Relaxed surfaces of MgZrMo3O12 (Pna21)

Miller indices refer to the conventional cell with roughly a = 9.6 Å, b = 9.5 Å, c = 13.2 Å. A slab's termination, or an adsorbate's site, needn't be the most stable one. Unless it was free, the lattice is the bulk crystal's, which may come from another functional.

A (010) slab (4 Mg, 12 Mo, 48 O and 4 Zr atoms), relaxed in r2SCAN with the first 38 atoms held:
68
Lattice="9.6342 0 0 0 13.2382 0 0 0 26.1951" pbc="T T F"
Mg 9.296 0.027 10.711
Zr 5.14 3.179 10.728
Mg 0.338 6.646 10.711
Zr 4.494 9.798 10.694
O 0.699 8.604 11.341
O 0.031 11.333 11.294
O 4.569 4.994 11.494
O 4.035 7.889 11.478
O 2.796 10.544 11.663
O 3.609 2.247 11.779
O 1.188 0.671 11.923
O 1.895 6.036 11.929
Mo 1.074 10.157 12.011
Mo 3.579 6.324 12.213
O 7.962 0.332 12.278
O 6.423 2.75 12.335
O 8.652 6.394 12.273
O 5.622 10.12 12.404
Mo 2.392 1.484 12.862
Mo 7.209 1.484 13.333
O 0.805 10.12 13.791
O 3.145 0.332 13.917
O 1.606 2.75 13.86
O 3.835 6.394 13.922
Mo 8.396 6.324 13.982
Mo 5.891 10.157 14.184
O 6.006 0.671 14.273
O 6.712 6.036 14.266
O 8.426 2.247 14.416
O 7.613 10.544 14.532
O 9.386 4.994 14.702
O 8.852 7.889 14.717
O 5.516 8.604 14.854
O 4.848 11.333 14.901
Mg 4.479 0.027 15.484
Zr 0.323 3.179 15.467
Mg 5.155 6.646 15.484
Zr 9.311 9.798 15.501
O 7.258 8.162 7.127
O 5.761 12.92 7.524
O 8.804 3.495 7.707
O 6.14 6.163 8.685
Mo 6.986 7.653 8.721
Mo 5.874 12.992 9.197
Mo 8.647 3.47 9.383
O 8.561 7.459 9.554
O 5.769 8.916 9.556
O 7.556 12.802 9.645
O 5.193 1.368 9.751
O 6.823 3.636 9.819
O 4.836 11.635 9.902
O 9.218 1.892 9.97
O 0.015 4.768 10.051
O 4.833 4.764 16.134
O 4.399 1.889 16.225
O 0.018 11.634 16.295
O 0.378 1.367 16.441
O 2.007 3.634 16.375
O 3.743 7.448 16.647
O 0.955 8.917 16.637
O 2.739 12.8 16.551
Mo 3.831 3.469 16.808
Mo 1.058 12.99 16.998
O 1.304 6.156 17.482
Mo 2.161 7.641 17.467
O 3.991 3.498 18.484
O 0.945 12.921 18.671
O 2.424 8.131 19.068

A (010) slab (4 Mg, 12 Mo, 48 O and 4 Zr atoms), relaxed in r2SCAN with the first 38 atoms held:
68
Lattice="9.6342 0 0 0 13.2382 0 0 0 26.1951" pbc="T T F"
Zr 4.494 9.798 9.444
Mg 9.296 0.027 9.461
Zr 5.14 3.179 9.478
Mg 0.338 6.646 9.461
O 0.031 11.333 10.044
O 0.699 8.604 10.091
O 4.569 4.994 10.244
O 4.035 7.889 10.228
O 2.796 10.544 10.413
O 3.609 2.247 10.529
O 1.188 0.671 10.673
O 1.895 6.036 10.679
Mo 1.074 10.157 10.761
O 7.962 0.332 11.028
Mo 3.579 6.324 10.963
O 8.652 6.394 11.023
O 6.423 2.75 11.085
O 5.622 10.12 11.155
Mo 2.392 1.484 11.612
Mo 7.209 1.484 12.083
O 0.805 10.12 12.541
O 1.606 2.75 12.61
O 3.145 0.332 12.667
Mo 8.396 6.324 12.732
O 3.835 6.394 12.672
Mo 5.891 10.157 12.934
O 6.006 0.671 13.023
O 6.712 6.036 13.016
O 8.426 2.247 13.166
O 7.613 10.544 13.282
O 9.386 4.994 13.452
O 8.852 7.889 13.467
O 5.516 8.604 13.604
O 4.848 11.333 13.651
Mg 4.479 0.027 14.234
Zr 0.323 3.179 14.217
Mg 5.155 6.646 14.234
Zr 9.311 9.798 14.251
O 7.092 7.858 5.891
O 5.749 12.919 6.272
O 8.828 3.494 6.459
Mo 6.908 7.553 7.547
O 6.012 6.101 7.741
Mo 5.856 12.999 7.946
Mo 8.669 3.448 8.136
O 8.525 7.419 8.307
O 5.77 8.93 8.297
O 7.537 12.823 8.401
O 5.161 1.37 8.491
O 6.848 3.573 8.57
O 9.262 1.873 8.705
O 4.826 11.638 8.654
O 0.016 4.753 8.824
O 4.832 4.753 14.871
O 4.448 1.871 14.993
O 0.009 11.637 15.041
O 2.032 3.568 15.126
O 0.342 1.369 15.204
O 2.719 12.824 15.293
O 3.706 7.418 15.388
O 0.951 8.929 15.4
Mo 3.853 3.447 15.56
Mo 1.038 12.999 15.748
O 1.191 6.097 15.941
Mo 2.087 7.548 16.144
O 4.011 3.494 17.236
O 0.932 12.92 17.422
O 2.267 7.843 17.803
